Relaxed surfaces of YPdAg (Cmcm)

Miller indices refer to the conventional cell with roughly a = 4.6 Å, b = 9.6 Å, c = 5.7 Å. A slab's termination, or an adsorbate's site, needn't be the most stable one. Unless it was free, the lattice is the bulk crystal's, which may come from another functional.

A (130) slab with C added as an adsorbate (6 Ag, 1 C, 6 Pd and 6 Y atoms), relaxed in r2SCAN with the first 10 atoms held:
19
Lattice="5.6483 0 0 0 8.3134 0 0 0 21.4113" pbc="T T F"
Pd 1.412 4.901 6.577
Y 1.412 1.984 6.734
Ag 2.843 7.369 6.924
Ag 5.629 7.369 6.924
Y 4.236 4.454 7.115
Pd 4.236 1.535 7.286
Pd 1.412 0.357 9.072
Y 1.412 5.714 9.245
Ag 0 2.797 9.456
Ag 2.824 2.797 9.456
Y 4.231 8.164 9.573
Pd 4.264 5.25 9.855
Pd 1.584 4.177 11.647
Y 1.23 1.169 11.858
C 3.016 2.59 11.89
Ag 0.06 6.716 11.909
Ag 2.845 6.699 11.937
Pd 4.144 0.865 12.147
Y 4.503 4.081 12.534

A (130) slab with C added as an adsorbate (6 Ag, 1 C, 6 Pd and 6 Y atoms), relaxed in r2SCAN with the first 10 atoms held:
19
Lattice="5.6483 0 0 0 8.3134 0 0 0 21.4113" pbc="T T F"
Pd 1.412 4.901 6.577
Y 1.412 1.984 6.734
Ag 2.843 7.369 6.924
Ag 5.629 7.369 6.924
Y 4.236 4.454 7.115
Pd 4.236 1.535 7.286
Pd 1.412 0.357 9.072
Y 1.412 5.714 9.245
Ag 0 2.797 9.456
Ag 2.824 2.797 9.456
Y 4.234 8.168 9.597
Pd 4.236 5.261 9.79
Pd 1.127 4.12 11.683
Y 1.825 1.156 11.889
Pd 4.836 1.675 12.01
Ag 2.513 6.533 11.988
Ag 5.463 6.801 12.024
C 3.812 8.266 11.963
Y 4.002 4.123 12.357

A (130) slab with C added as an adsorbate (6 Ag, 1 C, 6 Pd and 6 Y atoms), relaxed in r2SCAN with the first 10 atoms held:
19
Lattice="5.6483 0 0 0 8.3134 0 0 0 21.4113" pbc="T T F"
Pd 1.412 4.901 6.577
Y 1.412 1.984 6.734
Ag 2.843 7.369 6.924
Ag 5.629 7.369 6.924
Y 4.236 4.454 7.115
Pd 4.236 1.535 7.286
Pd 1.412 0.357 9.072
Y 1.412 5.714 9.245
Ag 0 2.797 9.456
Ag 2.824 2.797 9.456
Pd 4.236 5.242 9.846
Y 4.236 8.27 9.77
Pd 1.412 4.083 11.604
C 4.236 1.394 11.654
Y 1.412 1.174 11.841
Ag 0.035 6.479 12.004
Ag 2.789 6.479 12.004
Y 4.236 3.589 12.223
Pd 4.236 0.185 13.147

A (130) slab (6 Ag, 6 Pd and 6 Y atoms), relaxed in r2SCAN with the first 10 atoms held:
18
Lattice="5.6483 0 0 0 8.3134 0 0 0 21.4113" pbc="T T F"
Pd 1.412 4.901 6.577
Y 1.412 1.984 6.734
Ag 2.843 7.369 6.924
Ag 5.629 7.369 6.924
Y 4.236 4.454 7.115
Pd 4.236 1.535 7.286
Pd 1.412 0.357 9.072
Y 1.412 5.714 9.245
Ag 0 2.797 9.456
Ag 2.824 2.797 9.456
Y 4.236 8.2 9.665
Pd 4.236 5.24 9.83
Pd 1.412 4.065 11.622
Y 1.412 1.148 11.798
Ag 0.018 6.548 11.984
Ag 2.806 6.548 11.984
Y 4.236 3.622 12.168
Pd 4.236 0.702 12.328

A (130) slab with CH3 added as an adsorbate (6 Ag, 1 C, 3 H, 6 Pd and 6 Y atoms), relaxed in r2SCAN with the first 10 atoms held:
22
Lattice="5.6483 0 0 0 8.3134 0 0 0 21.4113" pbc="T T F"
Pd 1.412 4.901 6.577
Y 1.412 1.984 6.734
Ag 2.843 7.369 6.924
Ag 5.629 7.369 6.924
Y 4.236 4.454 7.115
Pd 4.236 1.535 7.286
Pd 1.412 0.357 9.072
Y 1.412 5.714 9.245
Ag 0 2.797 9.456
Ag 2.824 2.797 9.456
Y 4.223 8.208 9.682
Pd 4.228 5.241 9.838
Pd 1.528 4.147 11.567
Y 1.4 1.195 11.862
Ag 0.064 6.564 11.955
Ag 2.863 6.629 11.994
Y 4.393 3.593 12.214
Pd 4.227 0.748 12.418
C 5.573 1.965 13.99
H 0.982 1.786 14.265
H 5.42 2.986 14.394
H 5.01 1.315 14.671

A (130) slab with CH3 added as an adsorbate (6 Ag, 1 C, 3 H, 6 Pd and 6 Y atoms), relaxed in r2SCAN with the first 10 atoms held:
22
Lattice="5.6483 0 0 0 8.3134 0 0 0 21.4113" pbc="T T F"
Pd 1.412 4.901 6.577
Y 1.412 1.984 6.734
Ag 2.843 7.369 6.924
Ag 5.629 7.369 6.924
Y 4.236 4.454 7.115
Pd 4.236 1.535 7.286
Pd 1.412 0.357 9.072
Y 1.412 5.714 9.245
Ag 0 2.797 9.456
Ag 2.824 2.797 9.456
Y 4.236 8.202 9.666
Pd 4.237 5.252 9.8
Pd 1.403 4.114 11.585
Y 1.41 1.149 11.802
Ag 0.003 6.618 11.956
Ag 2.811 6.61 11.955
Y 4.225 3.657 12.223
Pd 4.23 0.754 12.546
C 4.157 2.252 14.235
H 3.269 2.9 14.379
H 5.048 2.88 14.434
H 4.124 1.539 15.058
